Relaxed structures: P6/mmm NbB2(11-20) on I4/mcm Nb5Si3(101)

6 cells of NbB2(11-20) on 2 of Nb5Si3(101), with [0001] along [010]; the film is strained by +4.6% and +0.7% in the plane and −1.1% along its normal. The learned potential PET-MAD placed the film on the substrate, for up to three pairs of terminations. DFT then relaxed up to 6 Å on each side of the interface, with the rest of the substrate held and the rest of the film rigid, and the same atoms of each slab alone.

The interface (96 B, 108 Nb and 36 Si atoms), relaxed in r2SCAN+rVV10:
240
Lattice="-6.6819 7.4813 0 -8.3765 -7.4813 0 0 0 38.4" pbc="T T F"
Si -12.038 0.531 6.979
Si -4.508 0.531 6.979
Nb -7.931 -7.036 7.081
Si -11.309 -3.411 7.117
Nb -7.084 0.446 7.081
Si -10.461 4.07 7.117
Nb -9.963 -1.095 7.19
Nb -2.434 -1.095 7.19
Nb -6.206 -4.518 7.445
Nb -5.359 2.963 7.445
Si -7.546 -2.217 7.53
Si -6.698 5.264 7.53
Nb -9.836 1.606 7.952
Nb -2.307 1.606 7.952
Nb -12.657 -1.606 8.504
Nb -5.128 -1.606 8.504
Si -8.337 -5.254 9.028
Si -7.489 2.227 9.028
Nb -9.682 -2.969 9.238
Nb -8.834 4.512 9.238
Nb -7.888 -0.328 9.331
Nb -7.041 7.154 9.331
Si -11.226 3.407 9.382
Si -3.696 3.407 9.382
Nb -12.629 1.15 9.581
Nb -5.1 1.15 9.581
Si -10.556 -0.494 9.774
Si -3.027 -0.494 9.774
Nb -6.951 -3.283 10.141
Nb -6.103 4.198 10.141
Nb -9.698 1.827 10.847
Nb -2.169 1.827 10.847
Si -13.658 -0.967 11.23
Si -6.129 -0.967 11.23
Nb -11.564 -2.571 11.478
Nb -4.035 -2.57 11.478
Si -5.407 -4.823 11.639
Nb -8.745 -1.09 11.605
Si -4.56 2.658 11.639
Nb -7.898 6.391 11.605
Nb -7.811 -5.948 11.771
Nb -6.964 1.534 11.771
Si -9.175 -3.683 11.999
Si -8.328 3.798 11.999
Nb -11.563 0.176 12.397
Nb -4.034 0.176 12.397
Nb -6.788 -3.117 13.085
Nb -5.941 4.364 13.085
Si -9.175 0.742 13.483
Si -1.646 0.742 13.483
Nb -10.543 3.006 13.729
Nb -3.014 3.006 13.729
Si -6.258 -5.589 13.869
Nb -9.599 -1.849 13.869
Nb -2.07 -1.849 13.869
Si -5.411 1.892 13.869
Nb -14.317 -0.364 14.009
Nb -6.788 -0.364 14.009
Si -4.631 -1.971 14.243
Si -12.212 -2.012 14.286
Nb -8.633 -4.803 14.566
Nb -7.815 2.681 14.699
Nb -11.37 0.332 15.197
Nb -3.837 0.39 15.329
Si -7.83 -2.501 15.643
Si -7.078 4.961 15.812
Nb -5.661 -4.082 15.918
Nb -4.865 3.387 16.011
Si -13.795 1.114 16.089
Nb -10.465 -2.746 16.184
Nb -8.622 -0.026 16.233
Si -6.259 1.183 16.181
Nb -1.099 0.042 16.272
Nb -3.033 -2.622 16.357
Si -9.912 2.296 16.476
Nb -5.743 -1.271 16.673
Nb -13.228 -1.376 16.796
Si -2.563 2.275 16.802
Nb -8.507 -4.521 17.368
Nb -11.878 1.106 17.826
Nb -7.634 2.746 17.849
Si -3.329 -0.509 17.857
Si -10.858 -1.191 18.145
Nb -8.191 -1.963 18.399
Nb -4.643 1.542 18.379
Nb -7.874 5.773 18.406
Si -6.875 0.264 18.467
Si -6.136 -4.001 18.557
Si -5.746 4.14 18.617
Nb -9.336 0.703 18.85
Si -7.365 -5.987 18.994
Nb -11.652 -3.438 19.128
Nb -10.208 3.24 19.137
Nb -1.536 1.307 19.227
Nb -5.313 -1.814 19.37
Nb -13.931 -0.901 19.461
B -10.119 -4.078 20.704
B -7.347 -1.4 20.679
B -0.914 -0.392 20.721
B -3.194 2.196 20.662
B -8.307 2.251 20.651
B -7.971 -6.539 20.834
Nb -7.666 -3.958 20.758
B -5.12 -3.874 20.772
B -3.696 -2.689 20.832
B -12.251 -1.561 20.814
Nb -9.848 -1.511 20.835
Nb -3.4 -0.252 20.814
B -5.976 -0.201 20.823
Nb -12.053 1.068 20.839
Nb -5.699 2.278 20.799
Nb -7.839 4.632 20.838
B -5.23 4.706 20.757
B -9.637 1.098 20.926
B -9.44 -3.385 22.25
Nb -9.735 -5.879 22.299
B -7.24 -5.839 22.298
B -5.845 -4.572 22.268
Nb -11.907 -3.42 22.289
B -8.039 -2.103 22.258
Nb -5.542 -2.093 22.331
B -2.991 -2.127 22.314
Nb -14.15 -0.902 22.34
B -11.634 -0.87 22.304
B -1.605 -0.916 22.287
Nb -7.767 0.387 22.297
B -5.245 0.401 22.294
B -3.868 1.616 22.258
B -7.499 2.831 22.269
Nb -10.01 2.909 22.349
B -6.044 4.1 22.288
B -10.273 0.376 22.351
B -7.904 -6.48 23.84
B -10.117 -4.005 23.825
Nb -7.636 -3.979 23.824
B -5.142 -3.977 23.843
B -12.337 -1.511 23.845
Nb -9.838 -1.515 23.849
B -7.357 -1.497 23.826
Nb -3.435 -0.251 23.835
B -0.928 -0.268 23.838
B -5.941 -0.231 23.844
Nb -12.084 1.006 23.839
Nb -5.667 2.237 23.827
B -3.159 2.225 23.827
B -8.181 2.255 23.833
Nb -7.874 4.73 23.843
B -5.362 4.713 23.839
B -3.718 -2.72 23.857
B -9.588 0.994 23.866
Nb -7.759 0.371 25.347
Nb -9.721 -5.867 25.362
B -7.222 -5.86 25.375
B -5.818 -4.609 25.372
Nb -11.932 -3.378 25.36
B -9.438 -3.38 25.372
B -8.032 -2.118 25.374
Nb -5.539 -2.117 25.375
B -3.021 -2.124 25.38
Nb -14.16 -0.883 25.372
B -11.667 -0.881 25.377
B -1.614 -0.874 25.374
B -10.268 0.375 25.383
B -5.258 0.369 25.376
B -3.849 1.621 25.372
Nb -9.995 2.877 25.371
B -7.478 2.86 25.373
B -6.065 4.114 25.375
B -7.902 -6.481 26.912
B -10.129 -3.987 26.912
Nb -7.625 -3.992 26.911
B -5.121 -3.997 26.911
B -3.713 -2.74 26.912
B -12.356 -1.494 26.912
Nb -9.852 -1.498 26.911
B -7.348 -1.503 26.911
Nb -3.437 -0.252 26.911
B -0.932 -0.257 26.911
B -5.941 -0.247 26.912
Nb -12.079 0.995 26.911
B -9.575 0.99 26.911
B -8.168 2.247 26.912
Nb -5.664 2.242 26.911
B -3.16 2.237 26.911
Nb -7.891 4.736 26.911
B -5.387 4.731 26.911
Nb -9.719 -5.862 28.433
B -7.212 -5.866 28.437
B -5.811 -4.615 28.437
Nb -11.946 -3.368 28.433
B -9.439 -3.372 28.437
B -8.039 -2.121 28.437
Nb -5.53 -2.121 28.433
B -3.024 -2.125 28.437
Nb -14.173 -0.874 28.433
B -11.667 -0.878 28.437
B -1.623 -0.874 28.437
B -10.266 0.373 28.437
Nb -7.758 0.372 28.433
B -5.251 0.368 28.437
B -3.851 1.62 28.437
Nb -9.985 2.866 28.433
B -7.479 2.862 28.437
B -6.078 4.113 28.437
B -7.902 -6.481 29.982
B -10.129 -3.987 29.982
Nb -7.624 -3.993 30.006
B -5.123 -3.999 29.983
B -3.713 -2.74 29.982
B -12.356 -1.493 29.982
Nb -9.851 -1.499 30.006
B -7.35 -1.505 29.983
Nb -3.436 -0.252 30.006
B -0.935 -0.258 29.983
B -5.941 -0.246 29.982
Nb -12.079 0.995 30.006
B -9.578 0.989 29.983
B -8.168 2.247 29.982
Nb -5.663 2.242 30.006
B -3.162 2.236 29.983
Nb -7.89 4.736 30.006
B -5.389 4.729 29.983
Nb -9.723 -5.865 31.41
Nb -11.95 -3.371 31.41
Nb -5.534 -2.124 31.41
Nb -14.177 -0.877 31.41
Nb -7.762 0.37 31.41
Nb -9.989 2.864 31.41
B -7.185 -5.84 31.476
B -5.84 -4.64 31.479
B -9.412 -3.346 31.476
B -8.067 -2.146 31.479
B -2.997 -2.099 31.476
B -11.64 -0.852 31.476
B -1.652 -0.9 31.479
B -10.294 0.347 31.479
B -5.224 0.394 31.476
B -3.879 1.594 31.479
B -7.452 2.888 31.476
B -6.106 4.088 31.479

The strained slab of P6/mmm NbB2(11-20) alone (96 B and 48 Nb atoms), relaxed in r2SCAN+rVV10:
144
Lattice="-6.6819 7.4813 0 -8.3765 -7.4813 0 0 0 24" pbc="T T F"
B -7.945 -6.547 6.638
B -10.172 -4.053 6.638
B -5.074 -3.984 6.638
B -3.757 -2.807 6.638
B -12.399 -1.56 6.638
B -7.302 -1.49 6.638
B -5.984 -0.313 6.638
B -0.886 -0.243 6.638
B -9.529 1.004 6.638
B -8.211 2.181 6.638
B -3.113 2.251 6.638
B -5.341 4.744 6.638
Nb -7.623 -4.018 6.717
Nb -9.851 -1.525 6.717
Nb -3.435 -0.278 6.717
Nb -12.078 0.969 6.717
Nb -5.662 2.216 6.717
Nb -7.89 4.71 6.717
B -7.216 -5.896 8.134
B -5.804 -4.635 8.134
B -9.443 -3.402 8.134
B -3.027 -2.155 8.134
B -8.031 -2.141 8.134
B -11.67 -0.908 8.134
B -1.615 -0.894 8.134
B -5.255 0.339 8.134
B -10.258 0.353 8.134
B -3.843 1.6 8.134
B -7.482 2.832 8.134
B -6.07 4.093 8.134
Nb -9.717 -5.889 8.152
Nb -11.945 -3.395 8.152
Nb -5.529 -2.148 8.152
Nb -14.172 -0.901 8.152
Nb -7.756 0.346 8.152
Nb -9.984 2.839 8.152
B -7.897 -6.504 9.69
B -10.124 -4.01 9.69
Nb -7.623 -4.019 9.685
B -5.123 -4.027 9.69
B -3.708 -2.764 9.69
B -12.351 -1.517 9.69
Nb -9.851 -1.525 9.685
B -7.35 -1.533 9.69
B -5.936 -0.27 9.69
Nb -3.435 -0.278 9.685
B -0.934 -0.286 9.69
Nb -12.078 0.969 9.685
B -9.577 0.961 9.69
B -8.163 2.224 9.69
Nb -5.662 2.216 9.685
B -3.162 2.208 9.69
Nb -7.89 4.71 9.685
B -5.389 4.702 9.69
Nb -9.717 -5.889 11.213
B -7.218 -5.898 11.226
B -5.801 -4.632 11.226
Nb -11.944 -3.395 11.213
B -9.446 -3.405 11.226
B -3.03 -2.158 11.226
B -8.028 -2.138 11.226
Nb -5.529 -2.148 11.213
Nb -14.172 -0.901 11.213
B -11.673 -0.911 11.226
B -1.613 -0.891 11.226
Nb -7.756 0.346 11.213
B -5.258 0.336 11.226
B -10.255 0.355 11.226
B -3.84 1.602 11.226
Nb -9.983 2.84 11.213
B -7.485 2.83 11.226
B -6.067 4.096 11.226
B -7.9 -6.507 12.766
B -10.127 -4.013 12.766
Nb -7.623 -4.018 12.765
B -5.119 -4.023 12.765
B -3.712 -2.767 12.766
B -12.354 -1.52 12.766
Nb -9.851 -1.525 12.765
B -7.346 -1.529 12.765
B -5.939 -0.273 12.766
Nb -3.435 -0.278 12.765
B -0.931 -0.283 12.765
Nb -12.078 0.969 12.765
B -9.574 0.964 12.765
B -8.166 2.221 12.766
Nb -5.662 2.216 12.765
B -3.158 2.211 12.765
Nb -7.89 4.71 12.765
B -5.385 4.705 12.765
Nb -9.717 -5.888 14.287
B -7.21 -5.892 14.291
B -5.81 -4.641 14.29
Nb -11.944 -3.394 14.287
B -9.438 -3.398 14.291
B -3.022 -2.151 14.291
B -8.037 -2.147 14.29
Nb -5.529 -2.147 14.287
Nb -14.172 -0.901 14.287
B -11.665 -0.905 14.291
B -1.622 -0.9 14.29
B -10.264 0.347 14.29
Nb -7.756 0.346 14.287
B -5.25 0.342 14.291
B -3.849 1.594 14.29
Nb -9.983 2.84 14.287
B -7.477 2.836 14.291
B -6.076 4.087 14.29
B -7.9 -6.507 15.836
B -10.127 -4.013 15.836
B -5.121 -4.025 15.836
B -3.712 -2.766 15.836
B -12.355 -1.52 15.836
B -7.349 -1.531 15.836
B -5.939 -0.273 15.836
B -0.933 -0.284 15.836
B -9.576 0.963 15.836
B -8.166 2.221 15.836
B -3.16 2.209 15.836
B -5.388 4.703 15.836
Nb -7.622 -4.019 15.86
Nb -9.85 -1.525 15.86
Nb -3.434 -0.278 15.86
Nb -12.077 0.969 15.86
Nb -5.662 2.216 15.86
Nb -7.889 4.71 15.86
Nb -9.721 -5.891 17.264
B -7.184 -5.866 17.33
B -5.838 -4.666 17.333
Nb -11.948 -3.397 17.264
B -9.411 -3.372 17.33
B -8.066 -2.172 17.333
Nb -5.533 -2.15 17.264
B -2.995 -2.125 17.33
Nb -14.176 -0.903 17.264
B -11.638 -0.878 17.33
B -1.65 -0.926 17.333
B -10.293 0.321 17.333
Nb -7.76 0.344 17.264
B -5.223 0.368 17.33
B -3.877 1.568 17.333
Nb -9.988 2.837 17.264
B -7.45 2.862 17.33
B -6.105 4.062 17.333

The interface (96 B, 108 Nb and 36 Si atoms), relaxed in r2SCAN+rVV10:
240
Lattice="-6.6819 7.4813 0 -8.3765 -7.4813 0 0 0 38.4" pbc="T T F"
Nb -8.863 -4.212 6.931
Nb -8.016 3.269 6.931
Nb -7.892 -6.87 7.285
Si -11.301 -3.387 7.302
Si -11.984 0.47 7.282
Si -4.454 0.47 7.282
Nb -7.045 0.611 7.285
Si -10.453 4.094 7.302
Nb -9.896 -1.178 7.481
Nb -2.367 -1.179 7.481
Nb -6.178 -4.548 7.706
Nb -5.33 2.934 7.706
Si -7.466 -2.195 7.773
Si -6.619 5.286 7.773
Nb -9.855 1.66 8.253
Nb -2.326 1.661 8.253
Nb -12.61 -1.642 8.806
Nb -5.081 -1.642 8.806
Si -8.32 -5.271 9.311
Si -7.473 2.21 9.311
Nb -9.707 -3 9.536
Nb -8.86 4.481 9.536
Nb -7.892 -0.336 9.582
Nb -7.045 7.146 9.582
Si -11.229 3.393 9.688
Si -3.7 3.393 9.688
Nb -12.639 1.122 9.864
Nb -5.11 1.122 9.864
Si -10.54 -0.496 10.074
Si -3.011 -0.496 10.074
Nb -6.949 -3.285 10.441
Nb -6.101 4.196 10.441
Nb -9.695 1.825 11.159
Nb -2.166 1.825 11.159
Si -13.666 -0.968 11.508
Si -6.137 -0.968 11.508
Nb -11.572 -2.571 11.779
Nb -4.043 -2.57 11.779
Si -5.411 -4.833 11.909
Nb -8.752 -1.092 11.909
Nb -1.223 -1.092 11.909
Si -4.564 2.649 11.909
Nb -7.808 -5.947 12.049
Nb -6.96 1.534 12.049
Si -9.175 -3.683 12.294
Si -8.328 3.798 12.294
Nb -11.563 0.176 12.692
Nb -4.034 0.176 12.692
Nb -6.788 -3.117 13.381
Nb -5.941 4.364 13.381
Si -9.175 0.742 13.779
Si -1.646 0.742 13.779
Nb -10.543 3.006 14.025
Nb -3.014 3.006 14.025
Nb -9.648 -1.867 14.208
Nb -2.086 -1.851 14.15
Si -12.939 1.871 14.155
Si -5.42 1.903 14.166
Nb -14.312 -0.371 14.27
Nb -6.776 -0.361 14.289
Si -4.685 -1.965 14.543
Si -12.229 -1.998 14.625
Nb -8.662 -4.78 14.933
Nb -7.81 2.706 14.943
Nb -3.864 0.37 15.609
Nb -11.382 0.322 15.669
Si -7.869 -2.478 15.998
Si -7.014 5 15.988
Nb -5.739 -4.061 16.193
Nb -4.912 3.393 16.311
Nb -8.573 0.035 16.426
Si -13.779 1.122 16.378
Si -6.288 1.172 16.445
Nb -9.615 4.85 16.434
Nb -1.132 0.067 16.494
Nb -10.537 -2.549 16.656
Si -10.031 2.314 16.73
Si -2.53 2.363 16.957
Nb -5.717 -1.321 17.144
Nb -13.399 -1.354 17.152
Nb -8.417 -4.624 17.775
Si -3.329 -0.725 18.09
Nb -7.796 2.665 18.124
Nb -12.266 1.765 18.424
Nb -4.67 1.417 18.468
Nb -8.581 -1.912 18.624
Nb -7.733 5.821 18.628
Si -6.347 -3.255 18.812
Si -11.426 -1.083 18.806
Si -14.395 0.428 18.815
Si -5.841 4.045 18.841
Nb -10.438 4.071 18.812
Si -7.017 0.201 18.89
Nb -9.679 0.74 18.875
Nb -11.737 -3.651 19.253
Nb -1.714 1.156 19.368
B -5.228 -4.325 20.633
B -8.431 1.849 20.743
B -10.254 -4.384 20.809
Nb -7.791 -4.377 20.763
B -12.438 -1.86 20.848
B -7.533 -1.797 20.832
Nb -3.588 -0.685 20.795
B -1.126 -0.678 20.848
B -3.408 1.883 20.763
B -5.381 4.443 20.831
B -8.173 -6.927 20.852
B -6.249 -0.586 20.887
Nb -12.224 0.602 20.919
Nb -5.893 1.9 20.854
Nb -8.038 4.329 20.885
B -3.897 -3.113 20.965
Nb -9.994 -1.777 21.001
B -9.705 0.657 21.049
B -7.398 -6.221 22.312
B -5.996 -4.965 22.263
B -9.581 -3.751 22.337
B -8.188 -2.504 22.345
B -5.441 0.017 22.328
Nb -1.53 1.233 22.349
B -4.053 1.253 22.312
B -7.673 2.486 22.314
B -6.206 3.773 22.32
B -3.192 -2.487 22.389
Nb -5.716 -2.45 22.365
B -1.821 -1.262 22.359
B -11.828 -1.235 22.398
Nb -10.183 2.516 22.421
Nb -3.697 3.736 22.372
Nb -5.961 6.235 22.358
B -10.437 0.032 22.46
Nb -7.926 0.009 22.474
B -8.083 -6.839 23.884
B -10.288 -4.363 23.898
Nb -7.801 -4.358 23.883
B -5.317 -4.35 23.866
B -3.898 -3.09 23.915
B -12.52 -1.863 23.91
Nb -10.011 -1.877 23.943
B -7.516 -1.882 23.906
B -6.102 -0.604 23.909
Nb -3.618 -0.606 23.896
B -1.11 -0.622 23.894
Nb -12.275 0.654 23.911
B -8.343 1.908 23.901
Nb -5.831 1.885 23.897
B -3.337 1.866 23.884
Nb -8.046 4.372 23.904
B -5.543 4.359 23.893
B -9.758 0.64 23.959
B -7.396 -6.226 25.431
B -5.987 -4.966 25.428
B -9.609 -3.748 25.439
B -8.199 -2.487 25.441
Nb -5.708 -2.491 25.413
B -3.203 -2.483 25.438
B -11.847 -1.236 25.441
B -1.795 -1.233 25.433
Nb -7.923 0.021 25.437
B -5.424 0.006 25.438
B -4.019 1.264 25.431
Nb -1.518 1.256 25.425
Nb -10.166 2.519 25.427
B -7.653 2.508 25.433
Nb -3.742 3.739 25.437
B -6.238 3.757 25.432
Nb -5.969 6.238 25.409
B -10.442 0.02 25.455
B -8.075 -6.842 26.974
Nb -7.798 -4.353 26.973
B -5.294 -4.358 26.973
B -10.302 -4.348 26.974
B -3.887 -3.101 26.974
B -12.53 -1.855 26.974
Nb -10.026 -1.859 26.973
B -7.521 -1.864 26.973
B -6.114 -0.608 26.974
Nb -3.61 -0.612 26.973
B -1.106 -0.617 26.973
Nb -12.253 0.634 26.973
B -9.749 0.63 26.973
B -8.341 1.886 26.974
Nb -5.838 1.881 26.973
B -3.333 1.876 26.973
Nb -8.065 4.375 26.973
B -5.56 4.37 26.973
B -7.386 -6.227 28.499
B -5.985 -4.976 28.499
B -9.613 -3.733 28.499
B -8.212 -2.482 28.499
Nb -5.704 -2.482 28.495
B -3.197 -2.486 28.499
B -11.84 -1.239 28.499
B -1.797 -1.235 28.499
B -10.44 0.012 28.499
Nb -7.931 0.012 28.495
B -5.425 0.007 28.499
B -4.024 1.259 28.499
Nb -1.516 1.258 28.495
Nb -10.159 2.505 28.495
B -7.652 2.501 28.499
B -6.251 3.752 28.499
Nb -3.743 3.752 28.495
Nb -5.97 6.246 28.495
B -8.075 -6.842 30.044
B -5.296 -4.36 30.045
B -10.302 -4.348 30.044
B -3.887 -3.101 30.044
B -12.53 -1.854 30.044
B -7.524 -1.866 30.045
B -6.114 -0.607 30.044
B -1.108 -0.619 30.045
B -9.751 0.628 30.045
B -8.341 1.886 30.044
B -3.336 1.875 30.045
B -5.563 4.368 30.045
Nb -7.798 -4.354 30.068
Nb -10.025 -1.86 30.068
Nb -3.609 -0.613 30.068
Nb -12.252 0.634 30.068
Nb -5.837 1.881 30.068
Nb -8.064 4.375 30.068
B -7.359 -6.201 31.538
B -6.013 -5.001 31.541
B -9.586 -3.707 31.538
B -8.241 -2.507 31.541
Nb -5.708 -2.485 31.472
B -3.17 -2.46 31.538
B -1.825 -1.26 31.541
B -11.813 -1.213 31.538
B -10.468 -0.014 31.541
Nb -7.935 0.009 31.472
B -5.398 0.034 31.538
B -4.053 1.233 31.541
Nb -1.52 1.256 31.472
Nb -10.163 2.503 31.472
B -7.625 2.527 31.538
B -6.28 3.727 31.541
Nb -3.747 3.749 31.472
Nb -5.974 6.243 31.472

The interface (96 B, 108 Nb and 36 Si atoms), relaxed in r2SCAN+rVV10:
240
Lattice="-6.6819 7.4813 0 -8.3765 -7.4813 0 0 0 38.4" pbc="T T F"
Nb -12.903 -1.761 6.709
Nb -5.374 -1.76 6.709
Nb -8.789 -4.218 7.338
Nb -7.942 3.263 7.338
Si -11.963 0.523 7.507
Si -4.433 0.523 7.507
Si -11.231 -3.418 7.63
Si -10.384 4.063 7.63
Nb -7.856 -6.94 7.712
Nb -7.009 0.542 7.712
Nb -9.929 -1.125 7.851
Nb -2.4 -1.125 7.851
Nb -6.126 -4.466 8.115
Nb -5.278 3.015 8.115
Si -7.498 -2.144 8.22
Si -6.651 5.337 8.22
Nb -9.862 1.666 8.67
Nb -2.333 1.666 8.67
Nb -12.605 -1.634 9.3
Nb -5.076 -1.634 9.3
Si -8.31 -5.269 9.727
Si -7.463 2.213 9.727
Nb -9.713 -2.986 9.938
Nb -8.866 4.495 9.938
Nb -7.888 -0.328 10.048
Nb -7.041 7.154 10.048
Si -11.226 3.39 10.117
Si -3.697 3.39 10.117
Nb -12.615 1.135 10.269
Nb -5.086 1.135 10.269
Si -10.511 -0.469 10.492
Si -2.982 -0.469 10.492
Nb -6.96 -3.286 10.88
Nb -6.113 4.195 10.88
Nb -9.688 1.837 11.587
Nb -2.159 1.837 11.587
Si -13.659 -0.963 11.952
Si -6.13 -0.963 11.952
Nb -11.563 -2.576 12.198
Nb -4.034 -2.576 12.198
Si -5.411 -4.833 12.338
Nb -8.752 -1.092 12.338
Nb -1.223 -1.092 12.338
Si -4.564 2.649 12.338
Nb -7.808 -5.947 12.478
Nb -6.96 1.534 12.478
Si -9.175 -3.683 12.723
Si -8.328 3.798 12.723
Nb -11.563 0.176 13.121
Nb -4.034 0.176 13.121
Nb -6.788 -3.117 13.81
Nb -5.941 4.364 13.81
Si -9.175 0.742 14.208
Si -1.646 0.742 14.208
Nb -10.544 3.037 14.435
Nb -3.019 2.997 14.474
Si -6.261 -5.588 14.585
Nb -9.575 -1.872 14.609
Nb -2.076 -1.845 14.596
Si -5.428 1.864 14.595
Nb -14.308 -0.356 14.723
Nb -6.807 -0.359 14.77
Si -12.211 -1.982 14.939
Si -4.717 -1.944 14.97
Nb -8.631 -4.755 15.398
Nb -7.816 2.685 15.39
Nb -11.38 0.319 16.005
Nb -3.892 0.331 16.146
Si -6.934 5.007 16.401
Si -7.8 -2.462 16.529
Nb -5.739 -4.058 16.66
Nb -4.858 3.3 16.696
Nb -10.451 -2.669 16.834
Nb -2.943 -2.578 16.824
Nb -8.703 -0.036 16.916
Si -13.752 1.148 16.874
Nb -1.09 0.039 16.962
Si -6.301 1.129 16.98
Si -10.035 2.314 17.049
Si -2.446 2.26 17.187
Nb -13.209 -1.386 17.564
Nb -5.727 -1.289 17.867
Nb -7.849 2.811 18.405
Nb -8.578 -4.834 18.502
Si -10.793 -0.666 18.506
Si -3.197 -0.585 18.612
Nb -12.062 1.521 18.915
Nb -11.466 -3.314 19.002
Nb -10.373 4.138 19.012
Nb -7.615 5.583 19.041
Si -14.325 0.245 19.132
Si -7.536 0.42 19.141
Si -5.639 3.918 19.108
Si -6.42 -3.447 19.152
Nb -4.985 1.247 19.429
Nb -8.856 -2.176 19.484
B -8.839 4.255 20.903
B -8.688 -4.47 21.028
B -10.835 -2.014 21.002
B -4.509 -0.721 21.037
B -3.187 0.462 20.975
B -13.14 0.586 21.043
Nb -9.297 1.702 21.044
B -6.761 1.747 20.953
B -5.362 2.975 21.029
Nb -5.07 5.51 21.044
B -7.325 -3.31 21.09
B -9.541 -0.783 21.148
Nb -6.947 -0.804 21.204
Nb -0.665 0.484 21.168
B -11.773 1.685 21.162
Nb -2.762 2.901 21.19
B -7.569 5.47 21.22
Nb -4.864 -3.331 21.264
B -7.439 1.109 22.536
B -9.607 3.568 22.524
B -4.632 3.618 22.537
B -9.361 -5.124 22.597
B -11.595 -2.657 22.555
Nb -9.087 -2.635 22.632
B -6.618 -2.642 22.645
B -5.175 -1.381 22.614
Nb -2.741 -1.368 22.601
Nb -11.322 -0.181 22.611
B -13.852 -0.112 22.553
B -8.817 -0.138 22.595
Nb -4.933 1.115 22.582
B -2.448 1.065 22.585
B -11.036 2.308 22.613
Nb -7.135 3.582 22.609
B -6.845 6.101 22.616
Nb -6.911 -5.131 22.657
B -8.706 -4.514 24.147
B -10.921 -2.035 24.125
B -9.509 -0.76 24.145
B -4.515 -0.759 24.142
B -13.153 0.462 24.129
B -3.119 0.484 24.126
Nb -0.607 0.477 24.148
Nb -9.223 1.722 24.115
B -6.734 1.718 24.113
B -5.32 2.975 24.112
B -8.962 4.209 24.108
B -7.555 5.469 24.143
Nb -5.036 5.47 24.118
Nb -4.784 -3.268 24.159
B -7.295 -3.248 24.163
Nb -7.014 -0.747 24.168
B -11.739 1.714 24.151
Nb -2.814 2.964 24.15
Nb -7.146 3.584 25.641
B -9.386 -5.129 25.677
Nb -6.885 -5.134 25.658
B -11.611 -2.638 25.665
Nb -9.109 -2.641 25.673
B -6.602 -2.64 25.681
B -5.194 -1.38 25.678
Nb -2.696 -1.39 25.652
Nb -11.331 -0.157 25.65
B -13.839 -0.144 25.666
B -8.828 -0.146 25.674
B -7.419 1.112 25.667
Nb -4.918 1.107 25.666
B -2.417 1.09 25.67
B -11.049 2.332 25.672
B -9.643 3.594 25.663
B -4.642 3.594 25.659
B -6.864 6.076 25.668
B -8.696 -4.515 27.208
B -7.289 -3.259 27.208
Nb -4.785 -3.264 27.208
B -10.923 -2.022 27.208
B -9.516 -0.765 27.208
Nb -7.012 -0.77 27.208
B -4.508 -0.775 27.208
B -13.15 0.472 27.208
B -3.1 0.482 27.208
Nb -0.597 0.477 27.208
B -11.743 1.729 27.208
Nb -9.239 1.724 27.208
B -6.735 1.719 27.208
B -5.328 2.976 27.208
Nb -2.824 2.971 27.208
B -8.962 4.213 27.208
B -7.555 5.469 27.208
Nb -5.051 5.465 27.208
B -9.387 -5.133 28.733
Nb -6.878 -5.133 28.73
B -11.614 -2.639 28.733
Nb -9.106 -2.639 28.73
B -6.599 -2.644 28.734
B -5.198 -1.392 28.733
Nb -2.69 -1.393 28.73
B -13.841 -0.146 28.733
Nb -11.333 -0.146 28.73
B -8.826 -0.15 28.734
B -7.426 1.101 28.733
Nb -4.917 1.101 28.73
B -2.411 1.097 28.734
B -11.054 2.344 28.734
B -9.653 3.595 28.733
Nb -7.145 3.595 28.73
B -4.638 3.591 28.734
B -6.865 6.085 28.734
B -8.698 -4.517 30.279
B -7.289 -3.258 30.279
Nb -4.784 -3.264 30.302
B -10.925 -2.023 30.279
B -9.516 -0.765 30.279
Nb -7.011 -0.77 30.302
B -4.51 -0.777 30.279
B -13.153 0.47 30.279
B -3.1 0.482 30.279
Nb -0.596 0.477 30.302
B -11.743 1.729 30.279
Nb -9.238 1.724 30.302
B -6.737 1.717 30.279
B -5.328 2.976 30.279
Nb -2.823 2.97 30.302
B -8.964 4.211 30.279
B -7.555 5.47 30.279
Nb -5.05 5.464 30.302
Nb -6.882 -5.136 31.707
Nb -9.11 -2.642 31.707
Nb -2.694 -1.395 31.707
Nb -11.337 -0.148 31.707
Nb -4.921 1.098 31.707
Nb -7.149 3.592 31.707
B -9.415 -5.158 31.776
B -11.642 -2.665 31.776
B -6.572 -2.617 31.773
B -5.227 -1.418 31.776
B -13.87 -0.171 31.776
B -8.799 -0.124 31.773
B -7.454 1.076 31.776
B -2.384 1.123 31.773
B -11.027 2.37 31.773
B -9.681 3.57 31.776
B -4.611 3.617 31.773
B -6.838 6.111 31.773
